Relaxed structures: P63/mcm Ti5Si3(10-10) on I-43d Bi4Si3O12(110)

2 cells of Ti5Si3(10-10) on 1 of Bi4Si3O12(110), with [1-21-3] along [1-1-1]; the film is strained by +0.3% and −2.7% in the plane and +1.1% along its normal. The learned potential PET-MAD placed the film on the substrate, for up to three pairs of terminations. DFT then relaxed up to 6 Å on each side of the interface, with the rest of the substrate held and the rest of the film rigid, and the same atoms of each slab alone.

The interface (20 Bi, 60 O, 39 Si and 40 Ti atoms), relaxed in r2SCAN+rVV10:
159
Lattice="8.8671 0 0 -2.9557 8.3599 0 0 0 44.8" pbc="T T F"
O -1.236 4.658 6.992
Bi 5.412 4.82 7.707
O 4.098 3.221 7.951
O -0.188 2.297 8.135
Si -0.736 3.811 8.267
Bi 0.673 7.048 8.608
O 4.181 0.701 8.859
O 6.651 3.698 9.031
O 4.493 8.1 9.107
Si 3.809 2.229 9.207
O 0.283 4.697 9.213
O 2.231 2.367 9.643
O 2.39 6.398 9.635
Bi 0.358 1.004 9.655
O 4.858 5.55 9.788
Si 3.929 6.907 10.011
O -0.508 7.369 10.326
O 4.603 2.641 10.593
Bi 1.614 4.24 10.894
Bi 6.086 4.132 11.179
O 0.068 2.558 11.392
O 3.819 7.352 11.575
Si -0.735 6.8 11.846
Bi 4.887 0.674 12.111
O 0.095 5.418 12.084
O 6.554 6.495 12.051
O 6.561 2.07 12.383
O 4.516 4.595 12.636
Si -0.73 2.074 12.773
O -0.198 7.901 12.925
O -0.198 0.612 13.189
O 2.121 4.018 13.439
Bi 4.912 6.947 13.4
O 3.863 2.047 13.47
Si 3.695 3.657 13.668
O 2.758 8.207 13.985
O -0.571 3.067 14.058
Bi 1.957 0.736 14.573
Bi 0.479 4.916 14.573
O -2.049 7.246 15.088
O 4.236 4.027 15.161
Si 2.217 7.837 15.478
Bi 6.39 2.767 15.746
O 2.385 6.227 15.676
O 0.643 8.198 15.706
O -1.676 4.792 15.956
O 1.28 3.721 16.221
Si -2.217 6.27 16.383
O 6.037 0.357 16.545
O 5.076 6.287 16.809
Bi 3.434 4.857 17.02
O 1.604 1.249 17.059
O 8.032 2.234 17.09
Si 0.739 2.612 17.288
O 5.34 3.246 17.605
O -1.352 6.754 17.678
Bi 2.997 0 18.193
Bi 7.431 0 18.193
O 3.081 6.754 18.708
O 0.907 3.246 18.781
Si 5.172 2.612 19.098
O 6.037 1.249 19.326
O 3.599 2.234 19.296
Bi -0.999 4.857 19.366
O 0.643 6.287 19.576
O 1.508 0.403 19.709
Si 2.21 6.275 20.009
O 5.683 3.669 20.253
O 2.777 4.812 20.478
Bi 1.936 2.8 20.608
O -2.122 6.252 20.621
O 5.103 8.218 20.762
Si -2.165 7.87 20.874
O -0.064 4.063 21.138
O 2.271 7.366 21.203
Bi 6.524 0.679 21.945
Bi 5.051 4.928 21.907
O -1.468 8.319 22.259
Si -0.635 3.747 22.631
O -0.701 2.135 22.765
O 6.842 4.489 22.947
Bi 0.486 7.552 22.867
O 4.159 3.188 23.112
O 4.027 7.336 23.291
O 0.55 4.33 23.658
Si 4.143 2.987 24.693
Si 3.458 7.058 24.764
O 1.938 6.443 24.989
Bi 0.14 1.799 25.135
Bi -1.308 6.568 25.095
O 6.087 0.192 25.423
O 3.727 1.537 25.364
Ti 1.048 4.619 25.379
O 5.427 3.63 25.496
O 2.911 3.873 25.499
O 4.521 6.132 25.574
Ti 1.369 8.161 26.501
Ti 7.011 3.843 26.68
Ti 7.078 0.829 26.93
Ti 2.728 2.325 27.003
Ti 4.183 4.496 27.06
Ti 5.642 6.516 27.181
Ti 1.226 0.213 27.291
Si -0.525 6.228 27.625
Si 0.221 2.623 27.692
Si 5.166 2.166 27.903
Si 3.222 6.855 27.934
Si 3.216 0.552 28.932
Si 2.311 4.2 28.977
Si 6.035 4.596 28.975
Si 5.235 8.312 29.072
Ti -0.25 4.431 29.419
Ti 1.237 6.537 29.416
Ti 7.191 2.339 29.461
Ti 5.676 0.294 29.567
Ti 1.257 1.795 29.942
Ti -1.672 7.054 29.923
Ti 4.155 2.899 30.103
Ti 4.237 5.967 30.064
Ti 7.974 0.21 31.609
Ti 3.411 0.318 31.573
Si 5.822 1.782 31.627
Si -0.313 2.947 31.585
Ti 2.034 4.381 31.574
Ti 6.393 4.479 31.577
Si -0.099 5.936 31.58
Si 2.588 7.086 31.609
Ti 1.24 1.832 33.247
Ti 4.236 2.863 33.244
Ti 4.196 6.012 33.247
Ti -1.675 7.043 33.244
Ti 5.695 0.258 33.736
Ti 7.171 2.348 33.737
Ti -0.217 4.438 33.736
Ti 1.26 6.528 33.737
Si 8.233 0.028 34.155
Si 3.156 0.489 34.155
Si 2.322 4.208 34.155
Si 6.112 4.669 34.155
Si 5.29 2.111 35.528
Si 0.184 2.585 35.528
Si -0.622 6.291 35.528
Si 3.14 6.765 35.528
Ti 2.737 2.348 35.95
Ti 5.693 6.528 35.95
Ti 1.261 0.258 35.954
Ti 4.216 4.438 35.954
Ti 7.195 0.761 36.495
Ti 7.147 3.933 36.496
Ti 1.284 4.941 36.495
Ti 1.236 8.113 36.496
Ti 4.986 2.332 37.975
Ti 0.487 2.368 37.975
Ti -0.925 6.512 37.975
Ti 3.443 6.548 37.975
Si 2.621 0.876 38.116
Si 2.855 3.826 38.116
Si 5.577 5.056 38.116
Si 5.811 8.006 38.116

The strained slab of P63/mcm Ti5Si3(10-10) alone (24 Si and 40 Ti atoms), relaxed in r2SCAN+rVV10:
64
Lattice="8.8671 0 0 -2.9557 8.3599 0 0 0 25.6" pbc="T T F"
Ti 7.074 0.545 7.183
Ti 6.903 3.8 7.183
Ti 1.163 4.725 7.183
Ti 0.991 7.98 7.183
Ti 1.076 0.083 7.6
Ti 2.554 2.173 7.6
Ti 4.032 4.263 7.6
Ti 5.51 6.353 7.6
Si 5.104 1.937 7.848
Si -0.808 6.117 7.848
Si 0.005 2.408 7.85
Si 2.961 6.588 7.85
Si 2.947 0.328 9.4
Si 2.161 4.017 9.4
Si 5.903 4.508 9.4
Si 5.117 8.197 9.4
Ti 5.51 0.083 9.709
Ti 6.988 2.173 9.708
Ti -0.402 4.263 9.709
Ti 1.076 6.353 9.708
Ti 1.051 1.667 10.278
Ti 4.057 2.678 10.277
Ti 4.007 5.847 10.278
Ti -1.854 6.858 10.277
Ti 7.774 0.048 11.905
Ti 3.245 0.117 11.905
Si 5.631 1.565 11.89
Si -0.524 2.78 11.89
Ti 1.862 4.228 11.905
Ti 6.201 4.298 11.905
Si -0.28 5.745 11.89
Si 2.432 6.96 11.89
Ti 1.055 1.657 13.543
Ti 4.051 2.688 13.54
Ti 4.01 5.837 13.543
Ti -1.861 6.868 13.54
Ti 5.51 0.083 14.032
Ti 6.986 2.173 14.033
Ti -0.402 4.263 14.032
Ti 1.075 6.353 14.033
Si 2.971 0.314 14.451
Si 2.136 4.033 14.451
Si 5.927 4.494 14.451
Si 5.092 8.213 14.451
Si 5.105 1.936 15.824
Si -0.001 2.41 15.824
Si -0.807 6.116 15.824
Si 2.955 6.59 15.824
Ti 1.075 0.083 16.25
Ti 2.552 2.173 16.246
Ti 4.031 4.263 16.25
Ti 5.508 6.353 16.246
Ti 7.01 0.586 16.791
Ti 6.962 3.758 16.792
Ti 1.099 4.766 16.791
Ti 1.05 7.938 16.792
Ti 0.302 2.193 18.271
Ti 4.801 2.157 18.271
Ti -1.11 6.337 18.271
Ti 3.258 6.373 18.271
Si 2.436 0.701 18.412
Si 2.67 3.651 18.412
Si 5.392 4.88 18.412
Si 5.625 7.831 18.412

The interface (20 Bi, 60 O, 39 Si and 40 Ti atoms), relaxed in r2SCAN+rVV10:
159
Lattice="8.8671 0 0 -2.9557 8.3599 0 0 0 44.8" pbc="T T F"
O -1.236 4.658 6.758
Bi 5.412 4.82 7.474
O 4.098 3.221 7.718
O -0.188 2.297 7.902
Si -0.736 3.811 8.033
Bi 0.673 7.048 8.375
O 4.181 0.701 8.626
O 6.651 3.698 8.798
O 4.493 8.1 8.873
Si 3.809 2.229 8.973
O 0.283 4.697 8.98
Bi 0.358 1.004 9.421
O 2.231 2.367 9.41
O 2.39 6.398 9.402
O 4.858 5.55 9.555
Si 3.929 6.907 9.777
O -0.508 7.369 10.093
O 4.603 2.641 10.359
Bi 1.614 4.24 10.66
Bi 6.086 4.132 10.945
O 0.068 2.558 11.159
O 3.819 7.352 11.341
Si -0.735 6.8 11.612
O 6.554 6.495 11.817
Bi 4.887 0.674 11.878
O 0.095 5.418 11.851
O 6.561 2.07 12.149
O 4.516 4.595 12.402
Si -0.73 2.074 12.539
O -0.198 7.901 12.691
O -0.198 0.612 12.956
O 3.863 2.047 13.236
O 2.121 4.018 13.206
Bi 4.912 6.947 13.166
Si 3.695 3.657 13.434
O -0.571 3.067 13.825
O 2.758 8.207 13.751
Bi 1.957 0.736 14.339
Bi 0.479 4.916 14.339
O 4.236 4.027 14.928
O -2.049 7.246 14.854
Si 2.217 7.837 15.244
O 2.385 6.227 15.442
Bi 6.39 2.767 15.512
O 0.643 8.198 15.473
O -1.676 4.792 15.723
O 1.28 3.721 15.988
Si -2.217 6.27 16.149
O 6.037 0.357 16.311
O 5.076 6.287 16.576
O 1.604 1.249 16.826
Bi 3.434 4.857 16.787
O 8.032 2.234 16.856
Si 0.739 2.612 17.054
O 5.34 3.246 17.371
O -1.352 6.754 17.445
Bi 2.997 0 17.959
Bi 7.431 0 17.959
O 0.907 3.246 18.548
O 3.081 6.754 18.474
Si 5.172 2.612 18.864
O 6.037 1.249 19.093
O 3.599 2.234 19.062
Bi -0.999 4.857 19.132
O 0.643 6.287 19.343
O 1.579 0.366 19.572
Si 2.218 6.266 19.769
O 5.676 3.765 19.914
O 2.746 4.809 20.237
Bi 1.956 2.785 20.407
O 5.06 8.187 20.419
O -2.036 6.223 20.458
Si -2.23 7.833 20.638
O -0.382 3.602 20.794
O 2.307 7.269 21.093
Bi 6.421 0.82 21.608
Bi 5.053 4.875 21.65
O -1.677 8.212 22.112
O 4.187 3.014 22.195
Si -0.634 3.747 22.411
O 6.753 4.296 22.738
Bi 0.721 6.842 22.733
O -0.602 2.173 22.95
O 0.561 4.677 22.947
O 4.388 7.865 23.098
O 4.57 0.672 23.205
Si 3.861 2.114 23.518
O 2.249 2.041 23.562
Bi 0.654 0.782 23.917
O 2.243 6.437 24.104
Si 3.615 7.213 24.338
O 4.388 2.763 24.941
O 4.645 6.175 25.078
O 6.27 0.009 25.5
Bi -1.099 5.484 25.822
Si 7.46 0.662 26.713
Ti 4.162 3.161 26.713
Si 4.744 6.045 26.748
Si 1.792 4.538 26.836
Si 1.79 2.005 26.917
Ti -0.516 3.044 26.974
Ti 2.243 7.639 27.001
Ti -2.001 7.914 26.955
Ti 6.196 4.92 28.416
Ti 0.3 5.917 28.488
Ti 3.227 0.764 28.559
Ti 6.16 1.728 28.569
Ti 3.202 5.445 28.791
Ti 4.66 7.544 28.862
Ti 0.277 1.25 29.043
Ti 1.761 3.35 29.115
Si 4.318 3.181 29.39
Si -0.814 3.556 29.42
Si -1.636 7.279 29.4
Si 2.125 7.713 29.477
Si 5.086 5.658 30.75
Si 7.237 0.992 30.824
Si 1.367 5.259 30.803
Si 2.128 1.474 30.854
Ti 4.678 1.273 31.213
Ti 6.181 3.34 31.217
Ti -1.214 5.433 31.196
Ti 0.241 7.53 31.231
Ti 0.236 2.834 31.746
Ti 3.229 3.848 31.733
Ti -2.676 8.024 31.724
Ti 3.216 7.02 31.753
Ti 6.97 1.201 33.366
Ti 2.415 1.314 33.367
Si 4.816 2.741 33.366
Si -1.343 3.959 33.365
Ti 1.059 5.381 33.366
Ti 5.37 5.494 33.367
Si -1.096 6.921 33.366
Si 1.613 8.139 33.365
Ti 0.234 2.841 34.973
Ti 3.24 3.858 34.973
Ti 3.189 7.021 34.973
Ti -2.672 8.038 34.973
Ti 4.693 1.26 35.537
Ti 6.169 3.35 35.538
Ti -1.219 5.44 35.537
Ti 0.257 7.53 35.538
Si 7.252 1.016 35.872
Si 2.134 1.505 35.87
Si 1.341 5.196 35.872
Si 5.09 5.685 35.87
Si 4.285 3.115 37.391
Si -0.81 3.584 37.386
Si -1.626 7.295 37.391
Si 2.146 7.764 37.386
Ti 0.26 1.26 37.657
Ti 1.737 3.346 37.66
Ti 3.215 5.44 37.657
Ti 4.693 7.526 37.66
Ti 3.139 0.791 38.087
Ti 6.246 1.727 38.09
Ti 6.095 4.971 38.087
Ti 0.335 5.907 38.09

The strained slab of P63/mcm Ti5Si3(10-10) alone (24 Si and 40 Ti atoms), relaxed in r2SCAN+rVV10:
64
Lattice="8.8671 0 0 -2.9557 8.3599 0 0 0 25.6" pbc="T T F"
Si 7.766 0.619 7.151
Si 1.582 1.846 7.151
Si 1.854 4.799 7.151
Si 4.538 6.026 7.151
Ti 3.972 3.294 7.301
Ti -0.537 3.351 7.302
Ti -1.939 7.474 7.301
Ti 2.419 7.531 7.302
Ti 3.173 0.725 8.787
Ti 6.175 1.738 8.787
Ti 6.128 4.905 8.787
Ti 0.263 5.918 8.787
Ti 0.241 1.232 9.323
Ti 1.718 3.323 9.32
Ti 3.196 5.412 9.323
Ti 4.674 7.502 9.32
Si 4.273 3.082 9.752
Si -0.837 3.562 9.752
Si -1.639 7.262 9.752
Si 2.119 7.742 9.752
Si 7.219 0.998 11.133
Si 2.129 1.467 11.133
Si 1.307 5.178 11.133
Si 5.085 5.647 11.133
Ti 4.674 1.232 11.543
Ti 6.151 3.322 11.543
Ti -1.237 5.412 11.543
Ti 0.24 7.502 11.543
Ti 0.223 2.809 12.06
Ti 3.213 3.835 12.06
Ti 3.179 6.989 12.06
Ti -2.698 8.015 12.06
Ti 6.951 1.174 13.69
Ti 2.396 1.287 13.691
Si 4.797 2.714 13.69
Si -1.361 3.931 13.689
Ti 1.04 5.354 13.69
Ti 5.352 5.467 13.691
Si -1.114 6.894 13.69
Si 1.594 8.111 13.689
Ti 0.215 2.814 15.297
Ti 3.221 3.83 15.297
Ti 3.171 6.994 15.297
Ti -2.69 8.01 15.297
Ti 4.674 1.233 15.861
Ti 6.15 3.323 15.862
Ti -1.237 5.413 15.861
Ti 0.239 7.503 15.862
Si 7.233 0.989 16.196
Si 2.116 1.478 16.194
Si 1.322 5.169 16.196
Si 5.071 5.658 16.194
Si 4.266 3.088 17.715
Si -0.828 3.556 17.71
Si -1.645 7.268 17.715
Si 2.127 7.736 17.71
Ti 0.241 1.233 17.98
Ti 1.718 3.319 17.983
Ti 3.197 5.413 17.98
Ti 4.674 7.499 17.983
Ti 3.12 0.764 18.41
Ti 6.227 1.7 18.413
Ti 6.076 4.944 18.41
Ti 0.316 5.88 18.413
